Relaxed structures: Fm-3m ZrN(100) on Fm-3m ThN(100)

5 cells of ZrN(100) on 4 of ThN(100), with [031] along [011]; the film is strained by +0.8% and +0.8% in the plane and +0.0% along its normal. The learned potential PET-MAD placed the film on the substrate, for up to three pairs of terminations. DFT then relaxed up to 6 Å on each side of the interface, with the rest of the substrate held and the rest of the film rigid, and the same atoms of each slab alone.

The interface (50 N, 20 Th and 30 Zr atoms), relaxed in r2SCAN+rVV10:
100
Lattice="7.298 0 0 0 7.298 0 0 0 38.4" pbc="T T F"
Th 0.003 3.646 6.989
Th 3.651 3.646 6.989
Th 0.003 7.295 6.989
Th 3.651 7.295 6.989
N 1.83 1.828 7.057
N 5.479 1.828 7.057
N 1.83 5.477 7.057
N 5.479 5.477 7.057
N 0.003 0.001 9.366
N 3.652 0.001 9.366
N 0.003 3.65 9.366
N 3.652 3.65 9.366
Th 1.827 1.822 9.508
Th 5.476 1.822 9.508
Th 1.827 5.471 9.508
Th 5.476 5.471 9.508
Th 0 0 12.011
Th 3.649 0 12.011
N 1.825 1.825 12.011
N 5.473 1.825 12.011
Th 0 3.649 12.011
Th 3.649 3.649 12.011
N 1.825 5.473 12.011
N 5.473 5.473 12.011
Th 5.483 1.818 14.539
Th 1.837 5.471 14.536
Th 5.48 5.472 14.521
Th 1.836 1.814 14.601
N 3.664 3.662 14.64
N 7.293 3.657 14.634
N 3.677 7.28 14.618
N 7.289 7.279 14.61
N 5.511 5.422 16.883
Th 3.81 0.147 17.116
N 5.451 1.891 17.065
Th 7.194 3.494 17.111
Th 3.523 3.766 17.137
N 1.817 5.434 17.055
Th 0.188 7.159 17.093
N 1.873 1.796 17.449
Zr 1.898 1.75 19.676
N 4.087 0.954 19.924
N 7.039 2.515 19.936
N 2.7 3.914 19.919
N 1.14 6.866 19.939
Zr 6.248 0.268 20.084
Zr 4.888 3.153 20.062
Zr 0.484 4.713 20.073
N 5.571 5.375 20.062
Zr 3.366 6.074 20.078
N 6.28 0.274 22.249
N 1.917 1.736 22.19
N 4.859 3.19 22.239
N 0.462 4.671 22.243
N 3.378 6.093 22.245
Zr 4.063 1.008 22.257
Zr 7.07 2.457 22.254
Zr 2.647 3.881 22.252
Zr 5.568 5.376 22.283
Zr 1.198 6.889 22.262
Zr 6.3 0.274 24.539
N 4.111 1.004 24.539
Zr 1.921 1.733 24.539
N 7.03 2.463 24.539
Zr 4.84 3.193 24.539
N 2.651 3.923 24.539
Zr 0.462 4.653 24.539
N 5.57 5.382 24.539
Zr 3.381 6.112 24.539
N 1.191 6.842 24.539
N 6.3 0.274 26.829
Zr 4.111 1.004 26.829
N 1.921 1.733 26.829
Zr 7.03 2.463 26.829
N 4.84 3.193 26.829
Zr 2.651 3.923 26.829
N 0.462 4.653 26.829
Zr 5.57 5.382 26.829
N 3.381 6.112 26.829
Zr 1.191 6.842 26.829
Zr 6.299 0.273 29.1
N 4.111 1.003 29.133
Zr 1.92 1.732 29.1
N 7.03 2.462 29.133
Zr 4.84 3.192 29.1
N 2.651 3.922 29.133
Zr 0.461 4.651 29.1
N 5.571 5.382 29.133
Zr 3.38 6.111 29.1
N 1.192 6.841 29.133
Zr 4.111 1.004 31.278
Zr 7.03 2.464 31.278
Zr 2.651 3.924 31.278
Zr 5.571 5.383 31.278
Zr 1.192 6.843 31.278
N 6.302 0.275 31.473
N 1.923 1.735 31.473
N 4.842 3.194 31.473
N 0.463 4.654 31.473
N 3.383 6.113 31.473

The strained slab of Fm-3m ZrN(100) alone (30 N and 30 Zr atoms), relaxed in r2SCAN+rVV10:
60
Lattice="7.298 0 0 0 7.298 0 0 0 25.6" pbc="T T F"
N 4.181 0.941 7.059
N 7.1 2.401 7.059
N 2.721 3.861 7.059
N 5.64 5.32 7.059
N 1.262 6.78 7.059
Zr 6.37 0.212 7.199
Zr 1.991 1.671 7.199
Zr 4.911 3.131 7.199
Zr 0.532 4.59 7.199
Zr 3.451 6.05 7.199
N 6.37 0.212 9.334
N 1.991 1.671 9.334
N 4.911 3.131 9.334
N 0.532 4.591 9.334
N 3.451 6.05 9.334
Zr 4.181 0.942 9.409
Zr 7.1 2.401 9.409
Zr 2.721 3.861 9.409
Zr 5.64 5.32 9.409
Zr 1.262 6.78 9.409
Zr 6.37 0.212 11.656
N 4.181 0.942 11.656
Zr 1.991 1.671 11.656
N 7.1 2.401 11.656
Zr 4.911 3.131 11.656
N 2.721 3.861 11.656
Zr 0.532 4.591 11.656
N 5.64 5.321 11.656
Zr 3.451 6.05 11.656
N 1.262 6.78 11.656
N 6.37 0.212 13.945
Zr 4.181 0.942 13.945
N 1.991 1.671 13.945
Zr 7.1 2.401 13.945
N 4.911 3.131 13.945
Zr 2.721 3.861 13.945
N 0.532 4.591 13.945
Zr 5.64 5.321 13.945
N 3.451 6.05 13.945
Zr 1.262 6.78 13.945
Zr 6.369 0.211 16.216
N 4.181 0.941 16.249
Zr 1.991 1.67 16.216
N 7.1 2.401 16.249
Zr 4.91 3.13 16.216
N 2.722 3.86 16.249
Zr 0.531 4.59 16.216
N 5.641 5.32 16.249
Zr 3.45 6.049 16.216
N 1.262 6.779 16.249
Zr 4.181 0.942 18.394
Zr 7.1 2.402 18.394
Zr 2.722 3.862 18.394
Zr 5.641 5.321 18.394
Zr 1.262 6.781 18.394
N 6.372 0.213 18.589
N 1.993 1.673 18.589
N 4.912 3.132 18.589
N 0.534 4.592 18.589
N 3.453 6.051 18.589
